Relaxed surfaces of WMo (Cmmm)

Miller indices refer to the conventional cell with roughly a = 3.2 Å, b = 4.5 Å, c = 4.5 Å. A slab's termination, or an adsorbate's site, needn't be the most stable one. Unless it was free, the lattice is the bulk crystal's, which may come from another functional.

A (001) slab (2 Mo and 2 W atoms), relaxed in RPBE with the first 2 atoms held:
4
Lattice="2.7603 0 0 -0.9223 2.6017 0 0 0 21.4967" pbc="T T F"
W 0 0 6.196
Mo 0.919 1.301 8.372
W 0 0 10.638
Mo 0.919 1.301 12.795

A (001) slab with N added as an adsorbate (8 Mo, 1 N and 8 W atoms), relaxed in RPBE with the first 8 atoms held:
17
Lattice="5.5206 0 0 -1.8445 5.2033 0 0 0 21.4967" pbc="T T F"
W 0 0 6.196
W 2.76 0 6.196
W -0.922 2.602 6.196
W 1.838 2.602 6.196
Mo 0.919 1.301 8.372
Mo 3.679 1.301 8.372
Mo -0.003 3.902 8.372
Mo 2.757 3.902 8.372
W 2.75 0.007 10.585
W -0.922 2.602 10.636
W 0.001 0.002 10.672
W 1.837 2.6 10.672
Mo 2.643 3.983 12.782
Mo 0.985 1.254 12.86
Mo 3.7 1.306 12.893
Mo -0.001 3.881 12.893
N -0.546 2.336 13.964

A (001) slab with N added as an adsorbate (8 Mo, 1 N and 8 W atoms), relaxed in RPBE with the first 8 atoms held:
17
Lattice="5.5206 0 0 -1.8445 5.2033 0 0 0 21.4967" pbc="T T F"
Mo 0.919 1.301 6.214
Mo 3.679 1.301 6.214
Mo -0.003 3.902 6.214
Mo 2.757 3.902 6.214
W 0 0 8.372
W 2.76 0 8.372
W -0.922 2.602 8.372
W 1.838 2.602 8.372
Mo 0.922 1.299 10.634
Mo 2.765 3.897 10.593
Mo 3.684 1.303 10.671
Mo -0.004 3.897 10.671
W 4.565 2.625 12.849
W 0.987 5.153 12.784
W 1.841 2.609 12.901
W 3.67 5.198 12.901
N 0.633 1.503 13.989

A (111) slab (7 Mo and 7 W atoms), relaxed in r2SCAN:
14
Lattice="2.7373 0 0 0.914 5.1598 0 0 0 28.1467" pbc="T T F"
Mo 2.736 3.874 7.442
W 0.923 1.288 7.463
Mo 1.823 2.58 9.591
W 0.918 5.156 9.596
Mo 0.912 1.29 11.837
W 2.738 3.868 11.838
W 1.823 2.579 14.073
Mo 3.649 5.159 14.073
W 0.908 1.291 16.309
Mo 2.735 3.869 16.309
W 2.729 0.003 18.551
Mo 1.824 2.579 18.556
Mo 0.911 1.285 20.705
W 2.723 3.87 20.684

A (113) slab (12 Mo and 12 W atoms), relaxed in r2SCAN:
24
Lattice="2.7373 0 0 0.0046 8.9378 0 0 0 28.9294" pbc="T T F"
Mo 1.877 0.006 7.548
W 1.913 4.462 7.57
W 0.933 2.227 8.642
Mo 0.953 6.706 8.641
Mo 2.705 4.465 9.949
W 2.711 8.937 9.942
Mo 1.814 2.232 11.228
W 1.819 6.701 11.22
W 0.916 4.469 12.558
Mo 0.912 8.935 12.551
W 0.013 2.232 13.819
Mo 0.016 6.704 13.818
W 1.811 0.001 15.11
Mo 1.812 4.467 15.111
Mo 0.916 2.236 16.378
W 0.912 6.702 16.372
Mo 0.01 0.001 17.701
W 0.009 4.47 17.709
W 1.854 2.234 18.987
Mo 1.861 6.706 18.981
W 0.891 0.006 20.288
Mo 0.875 4.465 20.289
Mo 2.683 2.227 21.382
W 2.653 6.709 21.36

A (131) slab (12 Mo and 12 W atoms), relaxed in r2SCAN:
24
Lattice="5.2401 0 0 -2.3824 4.6671 0 0 0 28.9351" pbc="T T F"
Mo 2.814 0.341 7.557
W -0.976 2.649 7.557
Mo 1.423 2.315 8.643
W 2.84 4.64 8.64
W 3.833 1.968 9.95
Mo 0.013 4.306 9.937
Mo 0.961 1.564 11.226
W 2.385 3.899 11.228
W 3.334 1.166 12.553
Mo -0.478 3.502 12.556
Mo 0.468 0.769 13.824
W 1.896 3.102 13.821
W 2.862 0.402 15.114
Mo -0.95 2.735 15.112
Mo 5.236 0.002 16.379
W 1.424 2.337 16.382
Mo 3.797 1.94 17.709
W -0.009 4.271 17.707
W 0.925 1.536 18.985
Mo 2.363 3.865 18.998
Mo 3.335 1.189 20.292
W -0.464 3.53 20.295
W 0.494 0.855 21.378
Mo 1.944 3.163 21.378

A (001) slab (3 Mo and 3 W atoms), relaxed in r2SCAN with the first 2 atoms held:
6
Lattice="2.7373 0 0 -0.914 2.5802 0 0 0 25.9108" pbc="T T F"
W 0 0 11.838
Mo 0.912 1.29 14.072
W 0 0 7.45
Mo 0.912 1.29 9.598
W 0 0 16.317
Mo 0.912 1.29 18.447

A (010) slab (7 Mo and 7 W atoms), relaxed in r2SCAN:
14
Lattice="3.1595 0 0 0 4.4683 0 0 0 28.1529" pbc="T T F"
Mo 1.58 2.234 7.449
W 0 0 7.46
W 1.58 0 9.604
Mo 0 2.234 9.592
W 0 0 11.842
Mo 1.58 2.234 11.84
W 1.58 0 14.076
Mo 0 2.234 14.076
W 0 0 16.311
Mo 1.58 2.234 16.313
W 1.58 0 18.549
Mo 0 2.234 18.561
W 0 0 20.693
Mo 1.58 2.234 20.704

A (101) slab (12 Mo and 12 W atoms), relaxed in r2SCAN:
24
Lattice="4.471 0 0 0 5.4725 0 0 0 28.9285" pbc="T T F"
Mo 0 4.622 7.543
W 0 1.892 7.577
Mo 2.235 3.675 8.629
W 2.235 0.931 8.658
Mo 0 2.706 9.944
W 0 5.434 9.946
Mo 2.235 1.815 11.227
W 2.235 4.543 11.227
Mo 0 0.909 12.552
W 0 3.648 12.555
Mo 2.235 0.013 13.818
W 2.235 2.747 13.822
W 0 1.814 15.106
Mo 0 4.548 15.11
W 2.235 0.913 16.374
Mo 2.235 3.652 16.377
W 0 0.018 17.701
Mo 0 2.746 17.702
Mo 2.235 1.855 18.985
W 2.235 4.599 18.983
Mo 0 0.886 20.3
W 0 3.629 20.27
W 2.235 2.668 21.352
Mo 2.235 5.411 21.386

A (110) slab (6 Mo and 6 W atoms), relaxed in r2SCAN with the first 4 atoms held:
12
Lattice="2.7373 0 0 0 4.4683 0 0 0 28.9313" pbc="T T F"
Mo 1.821 2.234 12.53
W 2.733 0 13.821
Mo 0.907 2.234 15.111
W 1.819 0 16.401
Mo 0.832 2.234 7.544
W 1.802 0 8.642
Mo 0.03 2.234 9.922
W 0.925 0 11.217
Mo 2.714 2.234 17.716
W 0.868 0 18.996
Mo 1.84 2.234 20.316
W 0.039 0 21.39

A (133) slab (15 Mo and 15 W atoms), relaxed in r2SCAN:
30
Lattice="5.24 0 0 1.9074 6.0264 0 0 0 28.7317" pbc="T T F"
W 4.722 1.822 7.59
Mo 5.597 4.87 7.551
W 2.42 0.891 8.385
Mo 3.399 3.906 8.356
Mo 0.96 3.014 9.349
W 1.911 6.019 9.348
Mo 3.804 2.113 10.381
W 4.753 5.123 10.38
Mo 1.415 1.21 11.362
W 2.368 4.221 11.36
Mo 4.28 0.302 12.373
W 5.234 3.315 12.373
W 2.857 2.409 13.363
Mo 3.811 5.421 13.364
W 5.715 1.504 14.366
Mo 6.669 4.517 14.366
W 3.333 0.599 15.369
Mo 4.287 3.614 15.368
Mo 1.91 2.707 16.358
W 2.863 5.72 16.358
Mo 4.775 1.799 17.369
W 5.73 4.814 17.372
Mo 2.386 0.896 18.351
W 3.345 3.912 18.352
W 6.187 3.015 19.384
Mo 7.137 6.021 19.383
W 3.77 2.117 20.347
Mo 4.698 5.129 20.376
W 1.468 1.186 21.141
Mo 2.501 4.165 21.181

A (153) slab (15 Mo and 15 W atoms), relaxed in r2SCAN:
30
Lattice="5.2401 0 0 1.4275 8.0839 0 0 0 25.1704" pbc="T T F"
Mo 3.871 1.843 7.55
W 1.953 5.838 7.578
W 0.863 2.877 8.229
Mo 4.202 6.92 8.22
W 5.231 0.005 8.832
Mo 3.327 4.03 8.834
Mo 2.391 1.124 9.553
W 5.715 5.169 9.562
W 4.796 2.255 10.383
Mo 2.89 6.311 10.379
Mo 1.923 3.377 11.104
W 5.256 7.421 11.102
Mo 0.964 0.451 11.827
W 4.286 4.497 11.837
W 3.333 1.573 12.585
Mo 1.426 5.615 12.585
Mo 5.702 2.696 13.344
W 3.807 6.733 13.333
W 2.837 3.81 14.068
Mo 6.17 7.853 14.066
W 1.87 0.891 14.787
Mo 5.203 4.92 14.791
Mo 4.274 2.023 15.617
W 2.378 6.062 15.609
W 1.435 3.142 16.338
Mo 4.766 7.2 16.336
W 0.562 0.27 16.942
Mo 3.891 4.31 16.951
Mo 2.795 1.304 17.621
W 6.14 5.393 17.592

A (223) slab (30 Mo and 30 W atoms), relaxed in r2SCAN:
60
Lattice="2.7373 0 0 0.0091 23.6459 0 0 0 29.3675" pbc="T T F"
W 0.098 0.106 7.592
Mo 1.882 2.584 7.967
Mo 1.85 14.474 8.019
W 0.966 16.914 8.447
W 0.928 5.063 8.46
Mo 0.016 7.577 8.909
Mo 0.01 19.441 8.892
W 1.84 21.941 9.283
W 1.852 10.112 9.402
Mo 0.916 12.653 9.741
Mo 0.913 0.855 9.831
W 0.021 3.385 10.322
W 2.726 15.205 10.288
Mo 1.832 5.922 10.799
Mo 1.823 17.744 10.768
W 0.924 8.438 11.259
W 0.894 20.275 11.253
Mo 2.711 10.971 11.723
Mo 2.734 22.795 11.751
W 1.808 13.495 12.198
W 1.842 1.695 12.293
Mo 0.912 16.051 12.739
Mo 0.927 4.232 12.765
W 0.007 6.764 13.241
W 0.012 18.595 13.216
Mo 1.837 9.298 13.695
Mo 1.836 21.122 13.714
W 0.929 -0.001 14.211
W 0.912 11.83 14.174
Mo 2.732 2.536 14.709
Mo 2.742 14.351 14.658
W 1.825 5.058 15.193
W 1.808 16.889 15.157
Mo 0.9 7.59 15.673
Mo 0.911 19.411 15.653
W 2.73 10.124 16.127
W 2.734 21.938 16.151
Mo 1.825 0.837 16.629
Mo 1.81 12.656 16.603
W 0.895 15.192 17.074
W 0.93 3.392 17.169
Mo 0.027 5.916 17.644
Mo 0.012 17.738 17.616
W 1.813 8.45 18.108
W 1.852 20.258 18.115
Mo 0.905 10.965 18.568
Mo 0.923 22.79 18.599
W 2.716 13.503 19.045
W 0.011 1.682 19.079
Mo 1.824 16.033 19.536
Mo 1.821 4.234 19.627
W 0.885 6.776 19.965
W 0.906 18.593 20.084
Mo 2.721 9.31 20.459
Mo 2.736 21.092 20.476
W 1.809 11.825 20.907
W 1.781 23.62 20.921
Mo 0.888 2.413 21.349
Mo 0.855 14.303 21.4
W 2.64 16.781 21.776

A (132) slab (13 Mo and 13 W atoms), relaxed in r2SCAN with the first 10 atoms held:
26
Lattice="5.2401 0 0 0.4751 5.2184 0 0 0 29.1665" pbc="T T F"
W 2.855 4.525 11.986
Mo 4.762 0.524 12.564
W 1.903 1.742 13.141
Mo 4.284 2.96 13.718
W 1.425 4.178 14.295
Mo 3.332 0.177 14.872
W 0.473 1.395 15.449
Mo 2.854 2.613 16.026
W 5.236 3.831 16.603
Mo 2.377 5.049 17.18
W 5.225 0.031 7.581
Mo 2.308 1.216 8.073
W 4.734 2.38 8.569
Mo 1.89 3.637 9.06
W 4.289 4.861 9.647
Mo 0.973 0.889 10.264
W 3.354 2.091 10.832
Mo 0.497 3.318 11.41
W 4.264 1.034 17.759
Mo 1.402 2.263 18.339
W 3.789 3.47 18.897
Mo 0.946 4.709 19.524
W 2.876 0.719 20.099
Mo 5.27 1.983 20.609
W 2.458 3.158 21.077
Mo 4.763 4.278 21.598

A (223) slab (15 Mo and 15 W atoms), relaxed in r2SCAN with the first 12 atoms held:
30
Lattice="2.7373 0 0 0.0046 11.823 0 0 0 28.8799" pbc="T T F"
Mo 2.74 10.978 11.758
W 1.823 1.688 12.246
Mo 0.912 4.222 12.733
W 2.737 6.755 13.221
Mo 1.826 9.288 13.709
W 0.914 11.822 14.196
Mo 2.735 2.532 14.684
W 1.823 5.066 15.171
Mo 0.912 7.599 15.659
W 2.737 10.132 16.146
Mo 1.821 0.843 16.634
W 0.909 3.376 17.122
W 0.078 0.08 7.573
Mo 1.864 2.566 7.945
W 0.923 5.053 8.433
Mo 0.019 7.593 8.903
W 1.829 10.11 9.285
Mo 0.904 0.843 9.805
W 0.007 3.381 10.291
Mo 1.817 5.916 10.772
W 0.896 8.441 11.25
Mo 0.019 5.908 17.624
W 1.824 8.439 18.103
Mo 0.912 10.964 18.591
W 2.738 1.683 19.07
Mo 1.813 4.229 19.595
W 0.879 6.759 19.953
Mo 2.739 9.281 20.472
W 1.778 11.789 20.909
Mo 0.866 2.422 21.332
